Relaxed structures: amorphous SiO2/HfO2 with an oxide layer of 75% Th and 25% Ta

Each slab has the added oxide between SiO2 below and HfO2 above. Learned potentials melted, quenched and relaxed it. DFT then relaxed only its middle, for up to 12 steps.

A slab (Hf24O113Si24Ta2Th6), relaxed in r2SCAN:
169
Lattice="10.5 0 0 0 10.5 0 0 0 30" pbc="T T F"
O 0.797 4.043 5.444
O 8.543 4.627 5.42
O 10.306 6.548 5.442
O 1.223 1.496 5.452
O 3.434 2.932 5.736
O 5.775 4.204 5.681
O 0.224 9.252 5.78
Si 10.056 5 5.925
Si 1.808 2.898 6.06
Si 1.114 0.074 6.233
Si 7.151 4.893 6.244
O 6.842 6.506 6.277
O 2.092 7.518 6.273
Si 0.482 7.724 6.325
O 2.669 10.062 6.286
Si 4.738 3.371 6.638
O 4.549 8.046 6.582
Si 3.081 8.616 6.92
Si 5.918 7.465 7.213
O 5.706 2.26 7.409
O 0.391 0.531 7.601
O 10.038 4.964 7.556
O 1.788 3.089 7.698
O 7.397 4.171 7.691
O 6.677 8.809 7.695
O 8.363 1.619 7.786
O 4.088 4.281 7.835
O 0.072 7.45 7.9
Si 7.131 2.637 8.176
Si 9.507 0.617 8.408
O 5.611 6.534 8.506
O 2.691 8.867 8.486
O 8.942 9.605 8.513
Si 2.647 4.184 8.57
O 1.87 5.605 8.56
Si 0.286 5.98 8.581
Si 7.537 9.067 9.041
O 6.741 2.382 9.738
O 7.62 7.66 9.812
O 10.007 1.083 9.862
O 10.182 5.903 10.049
Si 6.274 6.758 10.014
Si 2.29 9.053 9.989
O 6.87 10.236 9.969
O 2.782 3.718 10.099
O 9.593 3.456 10.719
O 0.99 8.651 10.687
O 3.587 9.588 10.726
Si 6.809 1.141 10.8
O 5.243 7.648 10.86
O 6.739 5.516 10.953
Si 9.595 1.905 11.177
Si 10.118 4.867 11.285
O 8.142 1.435 11.655
Si 2.539 3.928 11.694
Si 4.224 8.491 11.771
O 1.095 4.7 11.931
O 5.672 1.015 11.954
O 2.536 2.456 12.35
O 9.056 5.446 12.35
O 3.121 7.489 12.33
O 0.056 1.661 12.41
O 3.684 4.781 12.404
Si 7.444 5.645 12.444
O 9.36 8.374 12.697
O 1.969 10.389 12.797
Si 1.523 1.396 13.043
O 7.083 7.142 13.03
O 4.861 9.25 13.031
Th 0.998 8.455 13.237
Si 5.791 0.059 13.285
O 7.294 9.902 13.342
O 6.83 4.603 13.499
Si 8.009 8.435 13.519
Th 4.108 5.959 14.151
O 1.415 1.778 14.613
O 5.583 0.72 14.73
O 2.475 7.397 14.81
O 0.134 9.809 14.831
O 8.095 8.383 15.14
O 4.834 4.018 15.208
O 2.424 4.898 15.294
O 10.356 6.942 15.298
Hf 6.812 4.128 15.489
O 8.725 4.7 15.901
O 2.656 10.497 15.931
O 6.563 6.179 15.992
Ta 0.762 0.475 16.115
Ta 1.429 6.317 16.141
Th 7.335 0.105 16.244
Th 3.319 2.544 16.181
Hf 8.566 6.683 16.345
O 7.226 2.394 16.355
O 9.403 0.935 16.614
O 4.654 8.253 16.723
O 1.14 2.293 16.976
O 0.435 5.271 17.379
O 1.964 7.5 17.497
O 7.401 8.432 17.542
Hf 3.162 9.31 17.466
Th 9.652 3.189 17.634
O 3.488 3.94 17.734
Hf 5.762 6.982 17.799
O 1.054 9.966 17.847
O 3.905 0.854 17.957
O 6.011 4.947 18.268
O 8.557 6.013 18.264
O 7.32 0.345 18.567
O 4.084 6.491 18.922
O 10.465 1.414 19.326
O 9.57 8.372 19.305
O 3.867 9.238 19.423
O 8.041 3.267 19.468
O 0.278 3.952 19.521
Hf 4.175 4.343 19.505
Hf 7.695 9.009 19.514
Th 0.316 6.274 19.57
O 6.56 7.376 19.702
Hf 0.362 9.913 19.746
O 5.405 2.478 19.829
Hf 7.371 5.241 19.824
Hf 4 0.901 19.941
O 2.895 2.749 20.089
Hf 7.173 1.602 20.169
O 1.573 8.187 20.238
Hf 3.428 7.523 20.447
Hf 1.011 2.484 20.547
O 2.418 5.561 20.617
O 5.795 0.065 20.715
O 2.018 0.377 20.692
O 8.903 10.428 20.687
O 5.611 5.111 20.802
O 9.117 5.534 20.796
O 0.391 1.456 22.347
O 3.897 1.452 22.342
O 7.402 1.453 22.342
O 3.906 6.707 22.348
O 0.4 6.708 22.356
O 7.401 6.706 22.351
O 0.398 4.182 22.545
O 3.901 4.179 22.533
O 7.4 4.178 22.542
O 0.396 9.428 22.548
O 3.897 9.427 22.541
O 7.4 9.425 22.544
Hf 2.147 0.045 22.831
Hf 5.649 0.041 22.825
Hf 9.146 0.045 22.832
Hf 2.151 5.298 22.832
Hf 5.651 5.296 22.83
Hf 9.148 5.297 22.838
Hf 0.397 2.709 23.932
Hf 3.899 2.71 23.924
Hf 7.397 2.705 23.928
Hf 0.398 7.961 23.942
Hf 3.899 7.958 23.935
Hf 7.398 7.958 23.938
O 2.146 1.417 24.299
O 5.649 1.413 24.294
O 9.144 1.414 24.305
O 2.157 6.666 24.306
O 5.65 6.663 24.308
O 9.147 6.665 24.313
O 2.152 3.858 24.354
O 5.646 3.855 24.355
O 9.146 3.857 24.362
O 2.148 9.109 24.362
O 5.648 9.107 24.358
O 9.146 9.109 24.366

A slab (Hf24O113Si24Ta2Th6), relaxed in r2SCAN:
169
Lattice="10.5 0 0 0 10.5 0 0 0 30" pbc="T T F"
O 4.267 8.167 5.297
O 4.216 2.88 5.425
O 5.078 5.465 5.35
O 3.462 0.288 5.54
O 9.48 2.924 5.737
O 1.594 2.156 5.819
O 6.843 3.628 5.789
O 1.657 8.867 5.936
Si 5.261 3.991 6.05
Si 5.203 6.975 5.976
Si 3.259 9.254 6.047
Si 3.172 1.799 6.096
O 6.788 7.422 6.078
O 10.28 0.239 6.172
O 8.656 5.58 6.259
O 9.494 8.159 6.308
Si 0.085 1.847 6.368
Si 8.335 3.964 6.364
Si 8.275 7.118 6.74
Si 0.212 9.227 6.659
O 4.516 6.729 7.415
O 6.611 10.288 7.458
O 3.715 9.208 7.617
O 3.427 1.845 7.707
O 4.916 3.97 7.662
O 8.313 3.641 7.944
O 0.013 2.103 7.97
O 0.502 9.185 8.277
O 8.092 7.309 8.36
Si 3.869 7.798 8.415
Si 6.835 0.884 8.483
Si 4.4 2.756 8.635
Si 9.313 2.744 8.838
O 2.362 7.375 8.843
O 8.283 1.404 8.937
O 5.733 1.923 9.03
Si 1.063 8.167 9.409
O 10.427 7.029 9.599
Si 8.857 7.385 9.788
O 4.741 7.998 9.755
O 3.606 3.232 9.924
O 9.807 3.041 10.335
O 8.762 8.87 10.52
O 6.42 9.94 10.489
O 8.351 6.27 10.851
O 1.292 8.806 10.91
Si 5.454 8.679 11.012
O 0.576 0.757 11.119
Si 7.867 10.018 11.267
O 8.502 0.981 11.39
Si 9.885 1.804 11.413
Si 3.836 2.757 11.46
O 3.918 1.155 11.591
O 6.364 7.574 11.755
O 5.276 3.37 11.894
Si 0.896 9.945 12.043
O 4.406 9.191 12.113
Si 7.545 6.572 12.227
O 2.588 3.362 12.264
Si 3.798 0.045 12.758
O 10.147 2.463 12.831
O 6.936 5.208 12.819
O 4.294 5.651 12.815
O 7.46 9.738 12.809
Si 5.47 4.542 12.99
O 2.203 10.239 12.995
Th 2.176 5.323 13.068
O 10.254 9.709 13.181
O 8.534 7.213 13.375
O 4.505 0.487 14.134
O 0.056 4.617 14.185
Si 10.079 3.031 14.314
O 5.333 3.866 14.448
Ta 8.213 9.015 14.364
O 1.538 6.915 14.532
O 8.602 2.904 14.909
O 2.71 4.25 14.991
Hf 10.14 6.386 15.209
O 0.695 2.292 15.273
O 6.814 8.341 15.274
O 9.705 8.3 15.367
Th 0.625 10.264 15.599
O 8.538 0.003 15.696
O 2.739 9.814 15.798
O 8.436 5.555 15.948
O 4.705 6.251 15.929
Hf 4.446 0.416 16.118
Ta 4.423 4.304 16.105
O 6.338 0.872 16.536
Hf 7.979 3.633 16.64
Hf 1.487 3.842 16.648
Th 2.809 7.502 16.671
O 4.07 2.35 16.896
O 6.123 4.324 16.912
O 0.671 5.831 16.862
Th 6.756 6.802 17.011
Si 7.786 0.509 17.114
O 0.934 8.561 17.191
O 4.807 9.143 17.167
O 10.002 3.743 17.252
O 3.097 4.88 17.417
O 10.354 0.415 17.567
O 8.28 1.941 17.793
O 8.789 7.184 18.206
O 1.682 2.698 18.265
O 7.841 9.997 18.407
O 7.846 4.754 18.505
Hf 9.802 5.444 18.59
Hf 10.342 2.118 18.748
O 5.645 7.218 18.831
O 3.182 0.245 18.893
O 3.098 7.776 18.858
Th 9.998 8.974 18.989
Hf 4.607 9.232 19.194
Hf 4.292 2.164 19.251
O 5.601 0.667 19.473
O 0.577 6.434 19.729
O 5.721 3.438 19.833
O 9.732 3.743 19.82
O 0.324 0.847 20.147
Hf 7.681 3.688 20.339
Hf 7.265 0.01 20.596
Hf 2.102 0.194 20.642
Hf 2.191 7.21 20.566
O 1.05 8.915 20.554
O 6.011 8.892 20.695
O 8.181 1.825 20.933
Th 5.951 6.609 20.889
O 3.333 1.898 20.965
O 8.693 9.198 20.965
O 7.997 5.531 21.056
O 3.701 5.892 21.058
O 3.451 9.036 21.066
O 2.06 0.267 22.71
O 7.31 0.264 22.711
O 2.06 3.765 22.712
O 7.307 3.766 22.712
O 2.06 7.266 22.709
O 7.31 7.262 22.71
O 4.588 0.266 22.911
O 9.84 0.263 22.91
O 4.588 3.769 22.91
O 9.838 3.76 22.911
O 4.589 7.267 22.908
O 9.838 7.264 22.908
Hf 3.477 2.017 23.195
Hf 8.727 2.012 23.196
Hf 3.476 5.518 23.195
Hf 8.727 5.513 23.195
Hf 3.477 9.015 23.195
Hf 8.728 9.014 23.195
Hf 0.816 0.262 24.298
Hf 6.063 0.265 24.297
Hf 0.814 3.761 24.298
Hf 6.062 3.766 24.299
Hf 0.813 7.262 24.297
Hf 6.065 7.264 24.297
O 2.111 2.013 24.668
O 4.917 2.018 24.723
O 7.358 2.014 24.667
O 10.17 2.011 24.723
O 2.111 5.516 24.669
O 4.92 5.518 24.722
O 7.362 5.517 24.669
O 10.171 5.512 24.72
O 2.111 9.014 24.668
O 4.919 9.015 24.722
O 7.36 9.017 24.667
O 10.17 9.012 24.722

A slab (Hf24O113Si24Ta2Th6), relaxed in r2SCAN:
169
Lattice="10.5 0 0 0 10.5 0 0 0 30" pbc="T T F"
O 6.141 0.869 5.29
O 4.824 8.987 5.411
O 6.362 3.542 5.516
O 5.346 5.989 5.468
O 8.602 1.873 5.577
O 3.577 0.885 5.91
Si 7.016 2.098 5.917
Si 4.957 0.007 6.018
O 10.083 3.88 6.04
O 0.947 1.643 6.051
O 1.465 5.712 6.144
O 9.335 6.486 6.101
Si 5.143 7.518 6.078
Si 9.977 2.309 6.386
Si 5.979 4.816 6.446
Si 10.425 5.354 6.596
O 6.708 7.78 6.558
Si 2.174 0.802 6.731
O 1.809 9.721 6.702
O 3.753 7.246 6.941
Si 7.979 6.825 6.976
O 7.331 5.355 7.165
Si 2.366 6.455 7.295
O 6.782 2.084 7.529
O 5.356 10.391 7.615
O 5.014 4.557 7.727
O 1.222 7.476 7.84
O 9.706 1.882 7.932
Si 1.21 9.049 8.05
O 10.347 5.186 8.211
O 2.41 1.189 8.327
O 8.545 7.534 8.296
O 10.334 9.829 8.325
Si 6.513 0.741 8.386
O 2.702 5.34 8.422
O 7.905 10.429 8.405
Si 9.359 0.531 8.766
Si 4.13 4.897 9.043
O 2.276 9.304 9.275
Si 2.375 0.347 9.725
O 3.999 3.418 9.739
O 6.552 7.047 9.725
Si 10.408 5.281 9.813
Si 8.113 7.342 9.842
O 6.237 1.3 9.864
O 4.433 5.894 10.238
O 9.197 0.961 10.314
O 0.144 3.75 10.36
O 8.974 5.987 10.355
O 3.592 0.895 10.623
O 1.038 6.129 10.636
O 1.095 0.593 10.652
O 8.252 8.604 10.866
Si 3.789 2.481 11.021
Si 5.536 6.815 10.984
Si 6.609 1.812 11.34
Si 10.265 0.752 11.526
O 4.924 8.182 11.514
O 2.439 3.03 11.771
Si 0.841 3.337 11.793
O 5.147 2.367 11.92
O 7.601 2.963 11.87
O 6.411 5.928 12.037
O 7.113 0.43 12.169
Si 8.079 9.51 12.239
Si 1.017 6.174 12.291
O 0.013 2.088 12.406
O 9.612 10.09 12.439
O 0.481 4.629 12.727
O 10.321 7.132 12.808
O 1.954 9.411 12.818
Th 8.156 5.074 12.952
O 2.389 6.504 13.042
Th 4.053 9.248 13.287
O 7.48 8.711 13.471
O 5.246 0.615 14.177
O 5.095 7.45 14.223
Hf 0.958 8.354 14.151
Hf 6.969 1.655 14.288
O 7.636 3.543 14.531
O 7.599 6.112 14.821
O 8.474 0.661 14.868
O 2.753 8.322 15.038
Th 3.55 6.185 15.221
O 0.677 6.444 15.262
Hf 6.792 7.935 15.301
O 0.14 9.698 15.314
O 4.912 4.494 15.539
O 3.073 1.085 15.657
Si 9.243 10.184 15.936
O 5.439 9.382 16.1
Ta 4.791 0.608 16.248
O 6.215 1.906 16.18
O 0.898 3.646 16.247
O 8.286 8.929 16.228
Th 6.827 4.522 16.507
Ta 0.48 5.341 16.741
O 5.797 6.706 16.796
O 9.627 0.631 17.221
O 9.046 5.594 17.17
O 2.294 6.045 17.225
Th 1.841 1.665 17.472
O 3.98 0.552 17.992
O 3.099 3.142 18.424
O 7.578 2.893 18.479
O 0.196 7.867 18.743
O 3.753 8.097 18.653
O 0.141 2.67 18.77
O 0.454 5.426 18.773
Hf 5.516 7.006 18.799
O 7.416 7.953 18.763
Hf 9.011 1.597 18.88
O 6.848 5.412 19.003
Hf 9.021 6.611 19.032
Hf 2.231 6.651 19.197
O 1.569 0.01 19.389
O 4.137 5.642 19.379
O 5.95 0.052 19.915
Th 3.816 9.883 20.01
O 9.021 10.392 19.967
Hf 3.598 3.841 20.206
Hf 7.322 3.895 20.245
Hf 0.273 9.21 20.202
Hf 0.358 4.003 20.318
Hf 7.311 9.234 20.32
O 9.039 5.141 20.392
O 2.021 5.214 20.611
O 8.966 2.624 20.749
O 5.481 3.096 20.692
O 5.598 7.99 20.691
O 1.992 8.101 20.721
O 1.974 2.687 20.828
O 9.058 7.916 20.779
O 0.265 3.925 22.409
O 3.759 3.928 22.407
O 7.267 3.925 22.406
O 0.264 9.175 22.404
O 3.759 9.177 22.404
O 7.267 9.175 22.402
O 0.268 1.399 22.599
O 3.767 1.402 22.598
O 7.268 1.4 22.6
O 0.27 6.647 22.6
O 7.269 6.649 22.594
O 3.767 6.651 22.599
Hf 2.017 2.519 22.892
Hf 5.518 2.517 22.89
Hf 9.019 2.517 22.892
Hf 2.017 7.768 22.891
Hf 5.519 7.767 22.886
Hf 9.02 7.766 22.887
Hf 0.268 5.182 23.993
Hf 3.767 5.185 23.991
Hf 7.269 5.183 23.987
Hf 0.267 10.43 23.989
Hf 3.766 10.434 23.988
Hf 7.268 10.43 23.987
O 2.018 1.083 24.418
O 5.517 1.081 24.417
O 9.018 1.08 24.419
O 2.016 3.892 24.364
O 5.516 3.893 24.358
O 9.018 3.89 24.362
O 2.02 6.334 24.42
O 5.52 6.333 24.414
O 9.017 6.332 24.416
O 2.015 9.142 24.36
O 5.517 9.141 24.354
O 9.017 9.138 24.357

A slab (Hf24O113Si24Ta2Th6), relaxed in r2SCAN:
169
Lattice="10.5 0 0 0 10.5 0 0 0 30" pbc="T T F"
O 1.266 4.502 5.323
O 0.423 7.21 5.431
O 9.204 5.132 5.5
O 2.024 1.841 5.649
O 6.231 4.824 5.688
O 1.295 9.807 5.716
O 7.524 7.031 5.757
O 6.347 9.361 5.838
Si 0.225 5.643 5.888
O 9.134 9.117 5.871
O 3.734 3.728 6.032
Si 7.704 5.474 6.094
Si 2.143 3.384 6.152
Si 0.193 8.676 6.156
O 3.873 10.435 6.24
Si 7.675 8.526 6.318
Si 2.305 0.413 6.382
Si 4.957 4.532 6.716
Si 5.14 9.681 6.913
O 4.251 5.845 7.355
O 0.579 5.734 7.481
O 7.866 5.01 7.643
O 1.551 3.405 7.694
O 4.654 8.32 7.652
O 0.396 8.59 7.748
O 5.615 3.677 7.933
O 7.579 8.41 7.944
O 2.048 0.667 7.965
O 5.914 10.472 8.115
O 7.849 2.363 8.382
Si 4.088 7.032 8.442
Si 7.139 3.821 8.462
Si 1.022 4.642 8.606
O 2.556 7.418 8.793
Si 7.001 9.549 8.938
Si 1.189 8.236 9.096
O 10.335 1.369 9.15
O 8.255 10.466 9.339
Si 1.31 0.706 9.426
Si 8.746 1.489 9.442
O 10.1 4.63 9.429
O 2.151 4.877 9.736
O 4.989 6.536 9.709
O 1.359 9.61 9.927
O 6.808 4.416 9.952
O 0.308 7.218 9.972
O 6.401 8.987 10.318
Si 9.964 5.923 10.434
Si 5.6 5.287 10.601
O 1.945 1.442 10.701
O 8.475 6.537 10.681
O 8.383 2.104 10.892
O 4.334 4.403 11.054
Si 2.776 4.869 11.255
O 10.469 5.372 11.822
O 2.713 6.39 11.858
Si 6.455 9.332 11.911
O 6.277 5.911 11.959
Si 7.745 6.627 12.098
O 7.315 0.143 12.249
O 2.097 3.878 12.336
Si 8.333 1.406 12.367
O 4.931 9.327 12.433
O 7.309 8.115 12.622
O 9.881 1.117 12.717
Th 1.48 1.695 12.932
Th 3.029 8.284 12.935
O 8.464 6.042 13.437
O 7.676 2.393 13.457
O 1.65 9.978 13.834
Th 0.507 5.275 13.897
O 1 7.521 13.932
O 4.382 6.917 14.232
O 1.085 3.047 14.631
O 6.306 4.196 14.707
Si 7.016 2.765 14.886
Th 6.652 6.281 14.874
Ta 0.623 8.982 15.266
O 5.899 1.672 15.353
O 2.476 5.42 15.445
O 9.528 9.92 15.435
O 3.882 0.016 15.511
Si 3.55 6.601 15.622
O 2.766 8.04 15.851
O 8.137 2.79 16.041
O 10.209 4.864 15.971
Si 4.585 1.344 16.198
O 10.075 7.646 16.333
O 3.517 2.525 16.367
O 6.987 8.272 16.474
O 4.798 6.19 16.595
O 1.408 9.9 16.735
Th 1.638 3.665 16.837
O 7.501 5.794 16.924
Hf 8.677 9.156 17.162
Ta 3.322 9.622 17.152
Hf 9.535 5.956 17.521
O 0.23 1.901 17.616
O 4.767 0.598 17.687
O 7.794 0.41 17.843
Hf 8.638 2.302 17.857
Hf 6.117 7.099 17.919
O 4.374 8.328 17.856
O 1.046 5.88 18.072
O 8.752 7.537 18.607
O 9.472 4.166 18.687
O 9.91 9.676 18.81
O 2.532 10.17 18.946
O 6.945 2.717 19.002
O 2.811 4.125 18.977
Hf 0.641 0.677 19.215
O 6.367 8.575 19.338
O 6.156 5.881 19.627
Th 6.251 0.416 19.663
Hf 2.033 5.962 19.75
O 9.351 1.707 19.848
O 3.555 7.214 20.168
O 1.29 2.224 20.39
O 4.852 2.204 20.428
Hf 6.21 3.949 20.396
O 0.921 7.568 20.356
Hf 9.549 8.518 20.487
Hf 3.094 3.084 20.645
Hf 9.886 3.46 20.563
Hf 2.699 8.935 20.599
O 1.023 4.741 21.033
Hf 6.325 7.492 20.963
O 0.882 10.012 21.046
O 7.96 9.951 21.036
O 8.045 4.317 21.094
O 4.368 4.667 21.131
O 4.489 9.853 21.061
O 8.15 7.195 21.17
O 6.236 3.446 22.701
O 9.732 3.45 22.698
O 2.733 3.455 22.698
O 2.728 8.701 22.698
O 6.234 8.697 22.703
O 9.724 8.7 22.701
O 2.733 0.725 22.899
O 6.233 0.722 22.906
O 9.731 0.725 22.902
O 2.731 5.977 22.884
O 6.23 5.971 22.891
O 9.728 5.975 22.888
Hf 0.979 4.86 23.176
Hf 4.479 4.858 23.181
Hf 7.98 4.856 23.181
Hf 0.98 10.111 23.187
Hf 4.481 10.111 23.194
Hf 7.982 10.108 23.195
Hf 2.733 2.197 24.284
Hf 6.234 2.193 24.288
Hf 9.735 2.196 24.286
Hf 2.729 7.441 24.277
Hf 6.231 7.438 24.282
Hf 9.729 7.439 24.28
O 0.982 3.486 24.649
O 0.984 1.045 24.715
O 4.482 1.045 24.72
O 7.984 1.043 24.722
O 4.48 3.484 24.653
O 7.985 3.483 24.656
O 0.981 6.289 24.703
O 4.477 6.289 24.707
O 7.979 6.287 24.708
O 0.976 8.73 24.652
O 4.476 8.729 24.656
O 7.978 8.727 24.661

A slab (Hf24O113Si24Ta2Th6), relaxed in r2SCAN:
169
Lattice="10.5 0 0 0 10.5 0 0 0 30" pbc="T T F"
O 4.432 2.27 5.319
O 1.666 3.479 5.436
O 6.175 0.134 5.605
O 7.003 2.709 5.737
O 9.395 3.806 5.663
Si 5.783 1.675 6.046
O 8.606 9.774 5.988
Si 3.135 2.977 6.052
O 7.207 5.324 6.279
O 6.801 7.912 6.261
O 0.163 8.031 6.311
Si 0.353 3.848 6.388
Si 7.929 3.869 6.39
Si 7.053 9.508 6.431
O 0.58 0.2 6.545
O 3.737 4.37 6.617
Si 10.016 9.482 6.728
O 2.503 6.864 6.764
O 0.433 5.36 7.004
O 2.725 1.775 7.058
Si 6.63 6.561 7.166
Si 0.928 6.899 7.217
Si 3.577 5.791 7.363
Si 1.262 1.297 7.547
O 0.365 2.667 7.534
O 5.041 6.431 7.455
O 5.627 1.62 7.681
O 8.175 3.65 7.976
O 6.676 9.743 8.004
O 9.646 9.429 8.296
O 7.392 6.573 8.611
Si 6.426 0.661 8.738
O 2.892 5.455 8.794
O 0.65 7.372 8.772
O 1.536 0.612 8.976
O 7.923 1.244 9.001
Si 8.125 2.832 9.361
Si 10.212 8.495 9.51
O 5.575 0.427 10.047
O 6.906 3.531 10.145
Si 7.339 7.317 10.062
O 3.449 9.424 10.129
O 8.838 7.958 10.257
O 6.051 8.322 10.331
Si 2.034 10.266 10.251
Si 3.241 5.089 10.358
O 9.323 2.73 10.477
O 4.846 4.949 10.458
O 0.792 9.233 10.496
Si 4.996 9.555 10.67
O 2.582 3.651 10.848
Si 6.262 4.617 11.14
O 7.104 6.095 11.148
O 2.254 0.96 11.331
O 2.767 6.306 11.316
O 9.473 0.305 11.736
Si 9.024 1.856 11.825
Si 2.914 2.373 11.818
O 4.451 2.265 12.161
O 5.014 9.893 12.24
O 7.568 1.911 12.431
O 6.333 4.237 12.697
Si 3.064 6.648 12.906
O 10.031 2.52 13.017
O 9.97 8.414 12.98
Si 9.771 9.977 13.128
O 3.214 8.275 13.2
O 2.164 2.526 13.31
O 4.471 6.015 13.306
Si 4.494 9.191 13.629
O 0.688 0.184 13.652
O 1.797 6.11 13.738
Si 0.822 1.766 13.798
Th 5.853 1.947 13.833
O 8.864 5.225 13.789
Th 6.585 6.311 13.853
O 5.806 8.41 14.159
O 8.628 10.313 14.228
Th 10.36 6.84 14.513
O 4.218 10.466 14.611
Hf 9.291 3.614 14.799
O 0.541 2.346 15.274
O 7.521 3.012 15.343
O 4.773 3.143 15.54
O 8.301 7.605 15.514
O 6.339 0.473 15.875
O 10.385 4.794 15.922
O 6.124 5.698 15.873
Hf 7.871 9.56 15.937
Th 2.554 3.408 16.262
O 3.702 8.572 16.403
O 3.006 5.452 16.509
O 0.686 7.267 16.57
Ta 4.753 10.108 16.664
Hf 6.285 3.741 16.891
O 6.3 8.729 17.004
O 3.35 0.868 17.163
Hf 2.503 7.204 17.266
O 9.16 10.323 17.253
O 7.979 4.878 17.47
Hf 6.607 6.762 17.546
O 1.376 3.721 18.079
Th 10.001 5.599 18.087
O 5.554 2.4 18.181
O 5.531 5.1 18.22
O 8.317 7.253 18.625
O 1.823 8.819 18.587
O 1.058 1.14 18.714
O 4.746 10.038 18.747
O 8.548 2.112 18.758
Ta 9.748 0.647 18.86
O 1.664 6.278 18.937
O 4.976 7.319 18.875
Hf 2.784 0.038 19.06
O 9.698 9.614 19.906
O 9.897 4.303 19.978
Hf 5.183 2.36 20.069
O 3.762 3.926 20.096
Hf 5.048 5.498 20.124
Th 1.499 3.299 20.217
Hf 1.686 7.731 20.322
O 6.891 9.362 20.322
O 6.497 3.98 20.398
Hf 8.406 8.152 20.42
Hf 5.096 8.65 20.384
O 3.253 1.462 20.543
Hf 8.345 3.057 20.52
O 3.135 9.227 20.651
O 6.841 1.542 20.841
O 10.106 1.755 20.784
O 3.389 6.653 20.849
O 6.594 6.806 20.831
O 10.27 7.094 20.778
O 1.495 5.104 22.412
O 4.994 5.107 22.41
O 8.504 5.106 22.412
O 1.496 10.355 22.411
O 4.997 10.359 22.411
O 8.504 10.354 22.412
O 1.496 2.383 22.607
O 4.992 2.386 22.604
O 8.493 2.383 22.609
O 1.492 7.633 22.611
O 4.992 7.634 22.608
O 8.489 7.632 22.61
Hf 3.243 1.271 22.895
Hf 6.742 1.273 22.896
Hf 10.244 1.27 22.895
Hf 3.241 6.522 22.896
Hf 6.74 6.521 22.898
Hf 10.241 6.52 22.898
Hf 1.495 3.856 23.996
Hf 4.993 3.857 23.995
Hf 8.496 3.856 23.996
Hf 1.493 9.107 23.997
Hf 4.993 9.107 23.996
Hf 8.493 9.106 23.997
O 3.245 2.711 24.421
O 6.741 2.711 24.42
O 10.245 2.71 24.419
O 3.243 5.152 24.369
O 6.744 5.151 24.367
O 10.245 5.151 24.371
O 3.243 7.962 24.422
O 6.739 7.96 24.424
O 10.24 7.96 24.421
O 3.243 10.402 24.367
O 6.745 10.401 24.366
O 10.245 10.4 24.369
